Relaxed structures from a DFT study of Sb on Al's site at the I1 stacking fault on (0001) in AlN (P63mc)

They can include metastable forms and reference structures, such as a clean host or a free molecule. Learned potentials proposed many of the starting structures, and made any amorphous part.

A guest at one site (Al131N132Sb), relaxed in r2SCAN:
264
Lattice="9.3213 -5.3817 0 0 10.7633 0 -1.5536 0.8969 27.4203" pbc="T T T"
N 7.768 -2.695 1.876
N 3.106 -0.004 1.878
N 6.213 -0.004 1.875
N 1.553 2.685 1.876
N 4.659 2.686 1.876
N 7.768 2.686 1.874
N 0 5.376 1.874
N 3.106 5.376 1.874
N 6.214 5.378 1.876
N 1.553 8.068 1.878
N 4.659 8.068 1.875
N 0 10.759 1.878
Al 6.213 -1.799 2.46
Al 1.553 0.892 2.466
Al 4.66 0.892 2.465
Al 7.769 0.891 2.461
Al 0 3.583 2.463
Al 3.105 3.583 2.464
Al 6.214 3.582 2.46
Al 1.553 6.271 2.463
Al 4.658 6.273 2.461
Al 7.767 6.274 2.464
Al -0.001 8.964 2.464
Al 3.107 8.964 2.464
N 6.214 -1.804 4.354
N 1.553 0.887 4.365
N 4.661 0.888 4.363
N 7.771 0.885 4.357
N 0.002 3.578 4.36
N 3.104 3.578 4.361
N 6.214 3.577 4.354
N 1.553 6.265 4.359
N 4.656 6.267 4.357
N 7.766 6.27 4.363
N -0.002 8.959 4.361
N 3.108 8.959 4.361
Al 7.767 -2.696 4.945
Al 3.108 -0.011 4.949
Al 6.218 -0.012 4.943
Al 4.66 2.686 4.945
Al 7.764 2.678 4.944
Al 6.209 5.369 4.943
Al 1.553 8.058 4.941
Al 4.663 8.059 4.944
Al -0.002 10.752 4.949
Al 1.553 2.681 4.953
Al 0 5.37 4.952
Al 3.105 5.37 4.952
N 7.768 -2.694 6.84
N 3.112 -0.016 6.85
N 6.223 -0.017 6.836
N 4.66 2.687 6.84
N 7.761 2.671 6.839
N 6.205 5.364 6.836
N 1.553 8.049 6.834
N 4.667 8.052 6.839
N -0.006 10.747 6.85
N 1.553 2.673 6.855
N 0.002 5.363 6.851
N 3.104 5.363 6.852
Al 6.212 -1.806 7.438
Al 1.553 0.877 7.431
Al 4.678 0.892 7.409
Al 7.77 0.879 7.44
Al -0.001 3.571 7.445
Al 3.106 3.571 7.445
Al 6.215 3.576 7.438
Al 1.553 6.26 7.441
Al 4.657 6.261 7.44
Al 7.749 6.274 7.409
Al -0.003 8.94 7.416
Al 3.109 8.94 7.417
N 6.207 -1.806 9.34
N 1.553 0.853 9.342
N 4.698 0.903 9.289
N 7.779 0.874 9.339
N 6.22 3.576 9.34
N 1.553 6.255 9.34
N 4.648 6.256 9.339
N 7.729 6.284 9.289
N -0.003 8.93 9.304
N 3.109 8.93 9.304
N 0.006 3.558 9.354
N 3.1 3.558 9.354
Al 3.166 -0.032 9.832
Al -0.06 10.731 9.832
Al 7.757 -2.707 9.928
Al 6.223 -0.013 9.932
Al 1.553 2.642 9.927
Al 4.67 2.675 9.929
Al 7.77 2.669 9.934
Al 0.006 5.358 9.939
Al 3.1 5.358 9.939
Al 6.204 5.369 9.932
Al 1.553 8.054 9.915
Al 4.657 8.051 9.934
N 3.367 -0.078 11.675
N -0.261 10.685 11.675
N 7.756 -2.702 11.834
N 6.27 -0.016 11.835
N 4.671 2.68 11.834
N 7.763 2.656 11.838
N 0.02 5.347 11.843
N 3.086 5.347 11.843
N 6.157 5.365 11.835
N 4.664 8.038 11.838
N 1.553 8.062 11.819
N 1.553 2.617 11.87
Al 6.206 -1.8 12.433
Al 4.751 0.9 12.427
Al 7.796 0.878 12.44
Al 6.221 3.581 12.433
Al 1.553 6.269 12.438
Al 4.631 6.26 12.44
Al 7.676 6.282 12.427
Al -0.014 8.947 12.435
Al 3.12 8.947 12.435
Al -0.024 3.564 12.46
Al 3.129 3.564 12.46
Sb 1.553 0.609 12.559
N 7.77 -4.462 14.347
N 6.212 -1.776 14.35
N 4.657 0.92 14.347
N 6.215 3.606 14.35
N 3.121 -1.778 14.357
N 7.771 0.913 14.351
N -0.012 3.612 14.363
N 3.118 3.612 14.363
N 1.553 6.295 14.352
N 4.656 6.294 14.351
N -0.015 8.986 14.357
N 1.553 1.026 14.782
Al 6.204 -3.568 14.962
Al 1.553 -0.876 14.975
Al 4.662 -0.876 14.967
Al 7.758 -0.871 14.966
Al 6.223 1.814 14.962
Al 1.553 4.5 14.97
Al 4.669 4.511 14.966
Al 7.766 4.505 14.967
Al -0.001 7.194 14.966
Al 3.107 7.194 14.966
Al -0.053 1.861 15.066
Al 3.159 1.861 15.066
N 6.204 -3.567 16.859
N 4.662 -0.873 16.866
N 7.761 -0.87 16.864
N -0.058 1.843 16.944
N 3.164 1.843 16.944
N 6.223 1.815 16.859
N 1.553 4.501 16.869
N 4.666 4.512 16.864
N 7.765 4.509 16.866
N 0 7.192 16.862
N 3.106 7.192 16.862
N 1.553 9.859 16.884
Al 1.553 0.928 17.392
Al 7.742 -4.468 17.488
Al 3.107 -1.777 17.462
Al 6.213 -1.775 17.458
Al 4.685 0.914 17.488
Al 7.77 0.92 17.458
Al -0.011 3.627 17.488
Al 3.117 3.627 17.488
Al 6.214 3.607 17.458
Al 1.553 6.299 17.457
Al 4.657 6.301 17.458
Al -0.002 8.986 17.462
N 1.553 0.915 19.328
N 7.754 -4.475 19.375
N 3.112 -1.779 19.358
N 6.216 -1.78 19.356
N 4.673 0.907 19.375
N 7.768 0.915 19.356
N -0.001 3.618 19.376
N 3.107 3.618 19.376
N 6.211 3.602 19.356
N 1.553 6.298 19.354
N 4.659 6.297 19.356
N -0.006 8.984 19.358
Al 1.553 -0.873 19.929
Al 0.003 1.808 19.93
Al 3.103 1.808 19.93
Al 0 7.193 19.948
Al 3.106 7.193 19.948
Al 6.209 -3.571 19.956
Al 4.663 -0.885 19.953
Al 7.764 -0.877 19.955
Al 6.218 1.811 19.956
Al 1.553 4.509 19.959
Al 4.663 4.505 19.955
Al 7.764 4.496 19.953
N 6.211 -3.574 21.849
N 1.553 -0.884 21.833
N 4.661 -0.888 21.847
N 7.764 -0.883 21.848
N 0 1.805 21.834
N 3.106 1.805 21.835
N 6.216 1.807 21.849
N 4.663 4.498 21.849
N 7.767 4.494 21.847
N 0 7.186 21.844
N 3.106 7.186 21.844
N 1.553 4.5 21.851
Al 7.769 -4.473 22.428
Al 3.104 -1.782 22.429
Al 6.212 -1.782 22.438
Al 1.553 0.909 22.424
Al 4.658 0.909 22.428
Al 7.768 0.909 22.436
Al -0.001 3.597 22.428
Al 3.107 3.597 22.429
Al 6.215 3.6 22.438
Al 1.553 6.291 22.436
Al 4.659 6.291 22.437
Al 0.002 8.982 22.429
N 7.768 -4.478 24.326
N 3.105 -1.787 24.327
N 6.213 -1.787 24.332
N 1.553 0.903 24.323
N 4.659 0.904 24.326
N 7.768 0.904 24.331
N -0.001 3.593 24.326
N 3.107 3.593 24.326
N 6.214 3.595 24.332
N 1.553 6.286 24.331
N 4.659 6.285 24.331
N 0 8.976 24.326
Al 6.215 -3.583 24.916
Al 1.553 -0.89 24.915
Al 4.659 -0.89 24.915
Al 7.768 -0.892 24.916
Al 0 1.799 24.914
Al 3.106 1.799 24.914
Al 6.213 1.799 24.916
Al 1.553 4.489 24.913
Al 4.659 4.49 24.917
Al 7.768 4.491 24.915
Al 0 7.183 24.917
Al 3.106 7.183 24.917
N 6.214 -3.587 26.813
N 1.553 -0.895 26.812
N 4.66 -0.896 26.812
N 7.768 -0.897 26.812
N 0 1.794 26.811
N 3.106 1.794 26.811
N 6.213 1.794 26.812
N 1.553 4.485 26.811
N 4.659 4.485 26.813
N 7.768 4.486 26.812
N -0.001 7.177 26.813
N 3.106 7.177 26.813
Al 7.768 -4.484 27.401
Al 3.106 -1.793 27.399
Al 6.214 -1.794 27.399
Al 1.553 0.898 27.4
Al 4.659 0.898 27.399
Al 7.767 0.897 27.399
Al 0 3.587 27.399
Al 3.105 3.588 27.399
Al 6.214 3.588 27.398
Al 1.553 6.278 27.398
Al 4.66 6.279 27.399
Al 0 8.97 27.401

A guest at one site (Al131N132Sb), relaxed in r2SCAN:
264
Lattice="9.3213 -5.3817 0 0 10.7633 0 -1.5536 0.8969 27.4203" pbc="T T T"
N 4.659 -2.689 1.871
N 7.767 -2.69 1.873
N 0 0.001 1.874
N 3.106 0.001 1.874
N 6.213 0.002 1.871
N 1.553 2.691 1.874
N 4.659 2.691 1.873
N 7.768 2.692 1.871
N -0.001 5.382 1.872
N 3.107 5.382 1.871
N 6.214 5.383 1.872
N 1.553 8.074 1.873
Al 7.767 -4.484 2.455
Al 3.107 -1.793 2.456
Al 6.213 -1.792 2.453
Al 1.553 0.898 2.459
Al 4.66 0.898 2.456
Al 7.767 0.898 2.453
Al -0.001 3.589 2.455
Al 3.106 3.589 2.456
Al 6.214 3.589 2.452
Al 1.553 6.279 2.452
Al 4.66 6.28 2.453
Al -0.001 8.97 2.456
N 6.213 -1.792 4.35
N 6.214 3.589 4.35
N 1.553 6.279 4.35
N 7.766 -4.484 4.355
N 3.107 -1.793 4.356
N 1.553 0.898 4.361
N 4.661 0.897 4.356
N 7.767 0.898 4.351
N -0.001 3.59 4.355
N 3.106 3.59 4.356
N 4.66 6.28 4.351
N -0.002 8.97 4.356
Al 4.663 -2.691 4.937
Al 7.764 -2.688 4.933
Al 3.108 0 4.939
Al 6.216 0 4.937
Al 1.553 2.694 4.939
Al 4.663 2.694 4.933
Al 7.764 2.69 4.936
Al -0.001 5.386 4.936
Al 3.106 5.386 4.936
Al 6.211 5.381 4.936
Al 1.553 8.07 4.933
Al -0.003 10.763 4.939
N 4.665 -2.693 6.835
N 7.762 -2.687 6.829
N 3.11 -0.001 6.843
N 6.218 -0.001 6.835
N 1.553 2.696 6.843
N 4.665 2.695 6.829
N 7.763 2.689 6.835
N -0.001 5.388 6.834
N 3.107 5.388 6.835
N 6.209 5.38 6.834
N 1.553 8.067 6.829
N -0.004 10.762 6.843
Al 7.755 -4.478 7.411
Al 6.212 -1.792 7.428
Al 1.553 0.898 7.409
Al 4.672 0.904 7.411
Al 7.767 0.898 7.429
Al -0.011 3.596 7.411
Al 3.117 3.596 7.411
Al 6.215 3.59 7.428
Al 1.553 6.278 7.428
Al 4.66 6.28 7.429
Al -0.002 8.958 7.411
Al 3.107 8.958 7.411
N 7.751 -4.474 9.305
N 6.209 -1.79 9.331
N 1.553 0.898 9.319
N 4.676 0.908 9.305
N 7.767 0.898 9.33
N -0.017 3.598 9.305
N 3.123 3.598 9.305
N 6.218 3.591 9.331
N 1.553 6.275 9.331
N 4.66 6.28 9.33
N 0 8.951 9.305
N 3.106 8.951 9.305
Al 3.131 -0.013 9.833
Al 1.553 2.721 9.833
Al -0.025 10.75 9.833
Al 7.763 -2.688 9.915
Al 6.217 0.002 9.923
Al 4.664 2.694 9.915
Al 7.766 2.689 9.923
Al -0.003 5.385 9.923
Al 3.109 5.385 9.923
Al 6.21 5.384 9.923
Al 1.553 8.069 9.915
Al 4.661 8.071 9.923
N 3.217 -0.063 11.714
N 1.553 2.82 11.713
N -0.112 10.7 11.714
N 7.771 -2.692 11.823
N 6.227 -0.003 11.827
N 4.656 2.69 11.823
N 7.757 2.682 11.827
N -0.004 5.396 11.827
N 3.109 5.397 11.827
N 6.2 5.379 11.827
N 1.553 8.078 11.823
N 4.67 8.064 11.827
Al 6.214 -1.793 12.434
Al 4.7 0.905 12.435
Al 7.767 0.898 12.434
Al -0.027 3.62 12.435
Al 3.132 3.62 12.435
Al 6.213 3.589 12.434
Al 1.553 6.28 12.434
Al 4.66 6.28 12.434
Al 7.727 6.287 12.435
Al -0.015 8.932 12.435
Al 3.121 8.932 12.435
Sb 1.553 0.898 12.526
N 7.78 -4.48 14.343
N 3.097 -1.783 14.343
N 6.21 -1.791 14.344
N 4.647 0.902 14.343
N 7.767 0.898 14.339
N 0.003 3.576 14.343
N 3.103 3.575 14.343
N 6.217 3.591 14.344
N 1.553 6.276 14.344
N 4.66 6.28 14.339
N 0.009 8.98 14.343
Al 6.211 -3.587 14.965
Al 4.653 -0.892 14.972
Al 7.766 -0.894 14.965
Al 6.216 1.795 14.965
Al 1.553 4.477 14.972
Al 4.661 4.488 14.965
Al 7.774 4.49 14.972
Al -0.002 7.175 14.965
Al 3.107 7.175 14.965
Al -0.038 1.816 15.099
Al 3.144 1.816 15.099
Al 1.553 9.824 15.099
N 1.553 0.898 15.177
N 4.658 -0.895 16.867
N 7.757 -0.882 16.857
N 6.231 1.796 16.857
N 1.553 4.483 16.867
N 4.67 4.5 16.857
N 7.77 4.487 16.867
N -0.008 7.161 16.857
N 3.114 7.161 16.857
N 6.196 7.178 16.857
N -0.111 1.859 16.978
N 3.217 1.859 16.978
N 1.553 9.74 16.978
Al 1.553 0.898 17.243
Al 6.216 -1.794 17.459
Al 4.695 0.898 17.503
Al 7.767 0.898 17.463
Al -0.018 3.619 17.503
Al 3.124 3.62 17.503
Al 6.212 3.588 17.459
Al 1.553 6.282 17.459
Al 4.66 6.28 17.463
Al 7.732 6.279 17.503
Al -0.019 8.94 17.503
Al 3.125 8.94 17.503
N 1.553 0.898 19.288
N 3.128 -1.805 19.387
N 6.22 -1.797 19.357
N 4.682 0.886 19.387
N 7.767 0.898 19.36
N -0.001 3.614 19.387
N 3.107 3.614 19.387
N 6.207 3.585 19.357
N 1.553 6.287 19.357
N 4.66 6.28 19.36
N 7.746 6.267 19.387
N -0.022 8.958 19.387
Al 1.553 -0.879 19.904
Al 0.014 1.786 19.904
Al 3.092 1.786 19.904
Al 6.209 -3.586 19.963
Al 4.67 -0.902 19.966
Al 7.764 -0.892 19.963
Al 6.218 1.796 19.963
Al 1.553 4.497 19.966
Al 4.663 4.489 19.963
Al 7.757 4.48 19.966
Al -0.002 7.172 19.963
Al 3.108 7.172 19.963
N 1.553 -0.894 21.824
N 0.001 1.794 21.824
N 3.105 1.794 21.824
N 6.209 -3.583 21.856
N 4.664 -0.898 21.858
N 7.762 -0.894 21.856
N 6.218 1.798 21.856
N 1.553 4.49 21.858
N 4.665 4.488 21.856
N 7.763 4.483 21.858
N 0 7.171 21.856
N 3.106 7.171 21.856
Al 7.772 -4.48 22.423
Al 3.101 -1.79 22.423
Al 6.213 -1.792 22.444
Al 1.553 0.898 22.411
Al 4.655 0.901 22.423
Al 7.767 0.898 22.442
Al -0.001 3.583 22.423
Al 3.107 3.583 22.423
Al 6.214 3.589 22.444
Al 1.553 6.279 22.444
Al 4.66 6.28 22.442
Al 0.005 8.973 22.423
N 7.769 -4.482 24.325
N 3.104 -1.792 24.325
N 6.214 -1.793 24.338
N 1.553 0.898 24.318
N 4.658 0.899 24.325
N 7.767 0.898 24.337
N -0.001 3.587 24.325
N 3.107 3.587 24.325
N 6.213 3.589 24.338
N 1.553 6.28 24.338
N 4.66 6.28 24.337
N 0.001 8.971 24.325
Al 6.216 -3.588 24.915
Al 1.553 -0.893 24.908
Al 4.658 -0.895 24.91
Al 7.769 -0.898 24.915
Al 0.001 1.794 24.909
Al 3.104 1.794 24.908
Al 6.211 1.794 24.915
Al 1.553 4.483 24.91
Al 4.658 4.484 24.915
Al 7.77 4.487 24.91
Al -0.001 7.179 24.915
Al 3.106 7.179 24.915
N 6.215 -3.588 26.813
N 1.553 -0.894 26.809
N 4.659 -0.895 26.81
N 7.769 -0.897 26.813
N 0 1.794 26.809
N 3.105 1.794 26.809
N 6.213 1.794 26.812
N 1.553 4.484 26.81
N 4.659 4.485 26.813
N 7.768 4.487 26.81
N -0.001 7.178 26.813
N 3.107 7.178 26.812
Al 3.106 -1.792 27.393
Al 6.213 -1.793 27.393
Al -1.553 0.898 27.395
Al 1.553 0.898 27.394
Al 4.658 0.898 27.393
Al 7.767 0.898 27.394
Al 0 3.587 27.395
Al 3.105 3.588 27.394
Al 6.214 3.589 27.392
Al 1.553 6.279 27.392
Al 4.66 6.28 27.394
Al 0 8.972 27.394

A guest at one site (Al131N132Sb), relaxed in r2SCAN:
264
Lattice="9.3213 -5.3817 0 0 10.7633 0 -1.5536 0.8969 27.4203" pbc="T T T"
N 4.661 -2.691 1.879
N 7.769 -2.691 1.88
N 0.001 0 1.88
N 3.107 0 1.88
N 6.215 -0.001 1.879
N 1.554 2.69 1.88
N 4.661 2.69 1.88
N 7.768 2.69 1.879
N 0.001 5.381 1.879
N 3.108 5.381 1.879
N 6.215 5.381 1.879
N 1.554 8.072 1.88
Al 7.768 -4.485 2.474
Al 3.108 -1.794 2.473
Al 6.215 -1.794 2.473
Al 1.554 0.897 2.474
Al 4.661 0.896 2.473
Al 7.769 0.896 2.472
Al 0.001 3.587 2.474
Al 3.108 3.587 2.473
Al 6.215 3.588 2.473
Al 1.554 6.278 2.473
Al 4.661 6.278 2.472
Al 0.001 8.969 2.473
N 7.768 -4.485 4.37
N 3.108 -1.794 4.369
N 6.215 -1.795 4.369
N 1.554 0.897 4.37
N 4.661 0.896 4.369
N 7.769 0.896 4.369
N 0.001 3.587 4.37
N 3.107 3.587 4.369
N 6.215 3.588 4.369
N 1.554 6.278 4.369
N 4.662 6.278 4.369
N 0.001 8.97 4.369
Al 4.661 -2.691 4.961
Al 7.769 -2.691 4.964
Al 0.001 0 4.964
Al 3.108 0 4.963
Al 6.215 0 4.961
Al 1.554 2.69 4.964
Al 4.661 2.69 4.961
Al 7.768 2.69 4.961
Al 0.001 5.381 4.963
Al 3.108 5.381 4.961
Al 6.215 5.381 4.963
Al 1.554 8.072 4.961
N 4.661 -2.692 6.857
N 7.769 -2.691 6.861
N 0.001 0 6.861
N 3.108 0 6.86
N 6.215 0 6.857
N 1.554 2.69 6.861
N 4.661 2.69 6.857
N 7.768 2.69 6.857
N 0.001 5.381 6.86
N 3.108 5.382 6.857
N 6.215 5.381 6.86
N 1.554 8.072 6.857
Al 6.214 -1.794 7.45
Al 3.109 3.588 7.45
Al 0.001 8.968 7.45
Al 7.768 -4.485 7.455
Al 3.108 -1.795 7.451
Al 1.554 0.897 7.455
Al 4.662 0.897 7.451
Al 7.768 0.897 7.451
Al 0.001 3.587 7.455
Al 6.215 3.586 7.451
Al 1.555 6.279 7.451
Al 4.66 6.279 7.451
N 6.212 -1.793 9.344
N 4.664 0.897 9.347
N 7.767 0.898 9.347
N 3.11 3.589 9.344
N 6.214 3.585 9.347
N 1.556 6.28 9.347
N 4.659 6.279 9.347
N 0.001 8.966 9.344
N 3.109 8.967 9.347
N 7.768 -4.485 9.354
N 1.554 0.896 9.354
N 0.001 3.588 9.354
Al 4.663 -2.692 9.942
Al 7.764 -2.688 9.943
Al 3.112 -0.003 9.939
Al 6.216 -0.001 9.942
Al 1.559 2.693 9.943
Al 4.66 2.69 9.942
Al 7.768 2.692 9.942
Al 0.001 5.386 9.939
Al 3.106 5.38 9.942
Al 6.21 5.379 9.939
Al 1.554 8.074 9.942
Al 0.001 10.757 9.943
N 7.75 -2.681 11.839
N 3.119 -0.007 11.83
N 6.22 -0.001 11.841
N 1.572 2.701 11.839
N 4.658 2.687 11.841
N 7.767 2.695 11.841
N 0.001 5.395 11.83
N 3.103 5.38 11.841
N 6.203 5.375 11.83
N 1.556 8.077 11.841
N 4.664 8.068 11.841
N 0.001 10.742 11.839
Al 3.114 -1.798 12.432
Al 6.211 -1.792 12.437
Al 1.561 0.892 12.43
Al 4.668 0.893 12.432
Al 7.768 0.904 12.432
Al 0.001 3.596 12.429
Al 3.112 3.59 12.437
Al 6.208 3.584 12.432
Al 1.554 6.286 12.432
Al 4.655 6.274 12.432
Al 7.761 6.274 12.429
Al 0.001 8.964 12.437
N 4.715 0.881 14.344
N 7.755 0.95 14.344
N 6.175 3.549 14.344
N 1.568 6.332 14.344
N 4.608 6.263 14.344
N 3.147 8.93 14.344
N 6.223 -1.799 14.361
N 1.83 0.737 14.373
N 3.099 3.582 14.361
N 0.001 3.906 14.373
N 7.493 6.119 14.373
N 0.001 8.979 14.361
Sb 0.001 1.793 14.59
Al 4.662 -0.898 14.954
Al 7.721 -0.809 14.978
Al 3.208 1.79 14.978
Al 6.215 1.793 14.958
Al 7.715 4.399 14.978
Al 4.66 4.484 14.954
Al 1.602 4.573 14.978
Al 0.001 7.176 14.954
Al 3.108 7.175 14.958
Al 6.114 7.172 14.978
Al 1.607 9.78 14.978
N 0.001 1.793 16.758
N 4.657 -0.895 16.858
N 7.751 -0.884 16.868
N 3.128 1.801 16.868
N 6.215 1.793 16.863
N 1.571 4.498 16.868
N 4.666 4.487 16.858
N 7.765 4.463 16.868
N 0.001 7.17 16.858
N 3.108 7.175 16.863
N 6.195 7.183 16.868
N 1.557 9.845 16.868
Al 1.57 0.887 17.408
Al 0.001 3.606 17.408
Al 7.752 6.269 17.408
Al 6.207 -1.79 17.455
Al 4.67 0.893 17.461
Al 7.767 0.906 17.461
Al 3.116 3.592 17.455
Al 6.207 3.582 17.461
Al 1.555 6.287 17.461
Al 4.653 6.274 17.461
Al 0.001 8.959 17.455
Al 3.115 8.964 17.461
N 7.775 -4.481 19.313
N 6.213 -1.793 19.35
N 1.548 0.9 19.313
N 0.001 3.58 19.313
N 3.11 3.588 19.35
N 0.001 8.967 19.35
N 3.11 -1.795 19.354
N 4.663 0.894 19.354
N 7.77 0.899 19.354
N 6.212 3.587 19.354
N 1.553 6.281 19.354
N 4.66 6.276 19.354
Al 6.219 -3.589 19.929
Al 1.553 -0.894 19.929
Al 4.663 -0.898 19.946
Al 7.771 -0.9 19.929
Al 0.001 1.793 19.925
Al 3.104 1.793 19.929
Al 6.215 1.793 19.946
Al 1.551 4.481 19.929
Al 4.66 4.484 19.946
Al 7.77 4.488 19.929
Al 0.001 7.177 19.946
Al 3.108 7.175 19.946
N 6.218 -3.59 21.827
N 1.554 -0.893 21.827
N 4.662 -0.898 21.839
N 7.772 -0.899 21.827
N 0.001 1.793 21.822
N 3.104 1.791 21.827
N 6.215 1.793 21.839
N 1.551 4.482 21.827
N 4.66 4.484 21.839
N 7.768 4.488 21.827
N 0.001 7.176 21.839
N 3.108 7.175 21.839
Al 7.77 -4.484 22.425
Al 3.106 -1.793 22.426
Al 6.218 -1.796 22.423
Al 1.553 0.897 22.425
Al 4.659 0.897 22.426
Al 7.769 0.894 22.426
Al 0.001 3.586 22.425
Al 3.105 3.586 22.423
Al 6.216 3.589 22.426
Al 1.554 6.276 22.426
Al 4.663 6.279 22.426
Al 0.001 8.972 22.423
N 7.77 -4.485 24.32
N 3.106 -1.794 24.322
N 6.216 -1.795 24.32
N 1.553 0.897 24.32
N 4.66 0.897 24.322
N 7.768 0.895 24.322
N 0.001 3.586 24.32
N 3.107 3.587 24.32
N 6.216 3.588 24.322
N 1.554 6.277 24.322
N 4.663 6.279 24.322
N 0.001 8.97 24.32
Al 6.216 -3.588 24.915
Al 1.554 -0.897 24.915
Al 4.661 -0.897 24.913
Al 7.769 -0.898 24.915
Al 0.001 1.793 24.916
Al 3.107 1.794 24.915
Al 6.215 1.793 24.914
Al 1.554 4.483 24.915
Al 4.661 4.484 24.913
Al 7.769 4.485 24.915
Al 0.001 7.175 24.913
Al 3.108 7.175 24.914
N 6.215 -3.588 26.811
N 1.554 -0.897 26.811
N 4.662 -0.898 26.81
N 7.769 -0.898 26.811
N 0.001 1.793 26.811
N 3.107 1.793 26.811
N 6.215 1.793 26.81
N 1.554 4.484 26.811
N 4.661 4.484 26.81
N 7.769 4.485 26.811
N 0.001 7.176 26.81
N 3.108 7.175 26.81
Al 3.108 -1.794 27.403
Al 6.215 -1.794 27.404
Al -1.553 0.897 27.405
Al 1.554 0.897 27.405
Al 4.661 0.896 27.403
Al 0.001 3.587 27.405
Al 3.108 3.587 27.404
Al 6.215 3.587 27.403
Al -1.553 6.278 27.403
Al 1.554 6.278 27.403
Al 4.661 6.278 27.403
Al 0.001 8.969 27.404
